Relaxed structures: monolayer Bi2Te3 on VSe2

The learned potential PET-MAD placed the sheet on the contact. DFT then relaxed the sheet and the contact's outer planes.

The sheet on a slab of the contact (Bi14Se48Te21V24), relaxed in r2SCAN+rVV10:
107
Lattice="-2.186 11.359 0 -8.7441 -7.5726 0 0 0 34.4064" pbc="T T F"
Se -5.829 -5.048 7.04
Se -8.015 -2.524 7.04
Se -4.736 -1.893 7.04
Se -1.457 -1.262 7.04
Se -6.922 0.631 7.04
Se -3.643 1.262 7.04
Se -0.364 1.893 7.04
Se -9.108 3.155 7.04
Se -5.829 3.786 7.04
Se -2.55 4.417 7.04
Se -4.736 6.942 7.04
Se -1.457 7.573 7.04
V -7.287 -6.311 8.598
V -6.194 -3.155 8.598
V -2.915 -2.524 8.598
V -8.38 -0.631 8.598
V -5.101 0 8.598
V -1.822 0.631 8.598
V -7.287 2.524 8.598
V -4.008 3.155 8.598
V -0.729 3.786 8.598
V -6.194 5.68 8.598
V -2.915 6.311 8.598
V -1.822 9.466 8.598
Se -7.651 -4.417 10.14
Se -4.372 -3.786 10.14
Se -6.558 -1.262 10.14
Se -3.279 -0.631 10.14
Se 0 0 10.14
Se -8.744 1.262 10.14
Se -5.465 1.893 10.14
Se -2.186 2.524 10.14
Se -7.651 4.417 10.14
Se -4.372 5.048 10.14
Se -1.093 5.68 10.14
Se -3.279 8.204 10.14
Se -9.08 -5.666 13.244
Se -8 -2.5 13.243
Se -4.736 -1.901 13.248
Se -3.625 1.237 13.231
Se -5.846 3.768 13.235
Se -2.549 4.434 13.222
Se -4.768 6.952 13.239
Se -5.835 -5.041 13.251
Se -6.918 0.613 13.252
Se -9.107 3.152 13.269
Se -1.467 7.591 13.255
Se -3.639 10.098 13.259
V -3.99 3.124 14.736
V -9.455 -3.726 14.768
V -6.19 -3.141 14.825
V -2.935 -2.514 14.815
V -8.411 -0.613 14.805
V -5.069 -0.034 14.804
V -1.755 0.661 14.781
V -7.282 2.46 14.795
V -9.437 5.058 14.808
V -6.224 5.637 14.788
V -2.983 6.339 14.767
V -1.837 9.486 14.809
Se -5.436 1.887 16.323
Se -2.177 2.549 16.296
Se -4.377 5.023 16.297
Se -1.127 5.692 16.326
Se -8.734 -7.555 16.373
Se -7.661 -4.401 16.353
Se -6.56 -1.253 16.364
Se -3.255 -0.615 16.353
Se -8.749 1.26 16.378
Se -7.64 4.394 16.36
Se -6.559 7.557 16.359
Se -3.294 8.199 16.359
Te -6.541 -5.665 19.777
Te -8.712 -1.882 19.782
Te -4.363 -1.879 19.768
Te -6.563 1.911 19.787
Te -2.173 1.89 19.8
Te -4.354 5.716 19.797
Te -2.167 9.483 19.783
Bi -8.725 -6.933 21.511
Bi -6.538 -3.142 21.494
Bi -8.73 0.648 21.509
Bi -4.368 0.639 21.501
Bi -6.549 4.44 21.506
Bi -2.164 4.433 21.505
Bi -4.356 8.23 21.504
Te -8.728 -4.4 23.558
Te -6.546 -0.62 23.561
Te -2.174 -0.606 23.558
Te -8.724 3.168 23.556
Te -4.354 3.17 23.555
Te -6.539 6.958 23.561
Te -2.178 6.954 23.556
Bi -6.54 -5.662 25.614
Bi -8.732 -1.879 25.612
Bi -4.358 -1.876 25.613
Bi -6.54 1.906 25.612
Bi -2.17 1.913 25.609
Bi -4.358 5.693 25.609
Bi -2.174 9.482 25.615
Te -8.728 -6.926 27.326
Te -6.544 -3.14 27.327
Te -8.73 0.647 27.326
Te -4.356 0.647 27.328
Te -6.543 4.431 27.327
Te -2.172 4.434 27.329
Te -4.357 8.22 27.326
